Relaxed surfaces of MgHf5N6 (C2/m)

Miller indices refer to the conventional cell with roughly a = 5.5 Å, b = 9.6 Å, c = 5.5 Å, beta = 109.5°. A slab's termination, or an adsorbate's site, needn't be the most stable one. Unless it was free, the lattice is the bulk crystal's, which may come from another functional.

A (021) slab (15 Hf, 3 Mg and 18 N atoms), relaxed in RPBE with the first 24 atoms held:
36
Lattice="5.5687 0 0 0.9229 7.1351 0 0 0 25.3813" pbc="T T F"
Mg 6.327 7.131 6.261
N 5.437 5.068 6.655
Hf 4.64 3.091 6.975
N 3.69 0.957 7.143
Hf 3.781 6.065 7.543
N 2.858 3.946 7.754
Hf 1.941 1.867 8.02
N 1.858 6.992 8.317
Hf 1.006 4.926 8.543
N 5.553 2.915 8.889
Hf 4.683 0.854 9.219
N 4.624 5.913 9.521
Mg 3.707 3.866 9.805
N 2.791 1.818 10.089
Hf 2.776 6.863 10.425
N 1.874 4.811 10.674
Hf 0.923 2.784 10.982
N 5.575 0.708 11.296
Hf 5.561 5.799 11.583
N 4.624 3.754 11.869
Hf 3.707 1.679 12.183
N 3.679 6.786 12.491
Hf 2.776 4.735 12.74
N 1.839 2.644 13.076
Mg 0.916 0.584 13.313
N 0.898 5.682 13.692
Hf 5.463 3.65 14.006
N 4.666 1.535 14.277
Hf 4.566 6.63 14.716
N 3.629 4.627 14.857
Hf 2.711 2.597 14.996
N 1.83 0.537 15.388
Hf 1.708 5.474 15.67
N 1.018 3.464 15.988
Hf 5.704 1.397 16.121
N 5.762 6.7 16.477

A (021) slab (15 Hf, 3 Mg and 18 N atoms), relaxed in RPBE with the first 24 atoms held:
36
Lattice="5.5687 0 0 0.9229 7.1351 0 0 0 25.3813" pbc="T T F"
N 5.771 6.699 6.414
Hf 5.709 1.4 6.754
N 1.027 3.468 6.892
Hf 1.715 5.475 7.225
N 1.838 0.539 7.488
Hf 2.719 2.602 7.882
N 3.637 4.628 8.028
Hf 4.574 6.631 8.174
N 4.673 1.538 8.603
Hf 5.472 3.653 8.877
N 0.929 5.684 9.237
Mg 0.923 0.597 9.521
N 1.839 2.644 9.805
Hf 2.776 4.735 10.142
N 3.679 6.786 10.391
Hf 3.707 1.679 10.698
N 4.624 3.754 11.012
Hf 5.561 5.799 11.299
N 5.575 0.708 11.585
Hf 0.923 2.784 11.899
N 1.874 4.811 12.207
Hf 2.776 6.863 12.456
N 2.791 1.818 12.792
Mg 3.707 3.866 13.076
N 4.652 5.912 13.381
Hf 4.689 0.855 13.665
N 5.558 2.915 13.993
Hf 1.013 4.925 14.342
N 1.864 6.992 14.566
Hf 1.947 1.867 14.863
N 2.866 3.945 15.129
Hf 3.789 6.064 15.344
N 3.696 0.957 15.741
Hf 4.647 3.089 15.909
N 5.444 5.067 16.231
Mg 6.333 7.13 16.622

A (021) slab with H added as an adsorbate (1 H, 15 Hf, 3 Mg and 18 N atoms), relaxed in RPBE with the first 24 atoms held:
37
Lattice="5.5687 0 0 0.9229 7.1351 0 0 0 25.3813" pbc="T T F"
Mg 6.327 7.131 6.261
N 5.437 5.068 6.655
Hf 4.64 3.091 6.975
N 3.69 0.957 7.143
Hf 3.781 6.065 7.543
N 2.858 3.946 7.754
Hf 1.941 1.867 8.02
N 1.858 6.992 8.317
Hf 1.006 4.926 8.543
N 5.553 2.915 8.889
Hf 4.683 0.854 9.219
N 4.624 5.913 9.521
Mg 3.707 3.866 9.805
N 2.791 1.818 10.089
Hf 2.776 6.863 10.425
N 1.874 4.811 10.674
Hf 0.923 2.784 10.982
N 5.575 0.708 11.296
Hf 5.561 5.799 11.583
N 4.624 3.754 11.869
Hf 3.707 1.679 12.183
N 3.679 6.786 12.491
Hf 2.776 4.735 12.74
N 1.839 2.644 13.076
Mg 0.928 0.603 13.34
N 0.907 5.685 13.688
Hf 5.514 3.646 13.966
N 4.646 1.567 14.28
Hf 4.545 6.638 14.704
N 3.641 4.616 14.823
Hf 2.742 2.596 15.133
N 1.814 0.509 15.392
Hf 1.709 5.533 15.668
N 1.015 3.476 15.928
Hf 5.592 1.451 16.166
N 5.756 6.68 16.442
H 3.862 2.35 16.817

A (021) slab with H added as an adsorbate (1 H, 15 Hf, 3 Mg and 18 N atoms), relaxed in RPBE with the first 24 atoms held:
37
Lattice="5.5687 0 0 0.9229 7.1351 0 0 0 25.3813" pbc="T T F"
N 5.771 6.699 6.414
Hf 5.709 1.4 6.754
N 1.027 3.468 6.892
Hf 1.715 5.475 7.225
N 1.838 0.539 7.488
Hf 2.719 2.602 7.882
N 3.637 4.628 8.028
Hf 4.574 6.631 8.174
N 4.673 1.538 8.603
Hf 5.472 3.653 8.877
N 0.929 5.684 9.237
Mg 0.923 0.597 9.521
N 1.839 2.644 9.805
Hf 2.776 4.735 10.142
N 3.679 6.786 10.391
Hf 3.707 1.679 10.698
N 4.624 3.754 11.012
Hf 5.561 5.799 11.299
N 5.575 0.708 11.585
Hf 0.923 2.784 11.899
N 1.874 4.811 12.207
Hf 2.776 6.863 12.456
N 2.791 1.818 12.792
Mg 3.707 3.866 13.076
N 4.637 5.916 13.38
Hf 4.696 0.848 13.674
N 5.568 2.913 13.986
Hf 1.016 4.919 14.328
N 1.849 7.013 14.591
Hf 1.944 1.871 14.848
N 2.854 3.956 15.119
Hf 3.775 6.032 15.344
N 3.721 0.967 15.773
Hf 4.632 3.072 15.882
N 5.441 5.055 16.232
H 0.713 1.923 16.58
Mg 6.319 7.028 16.557
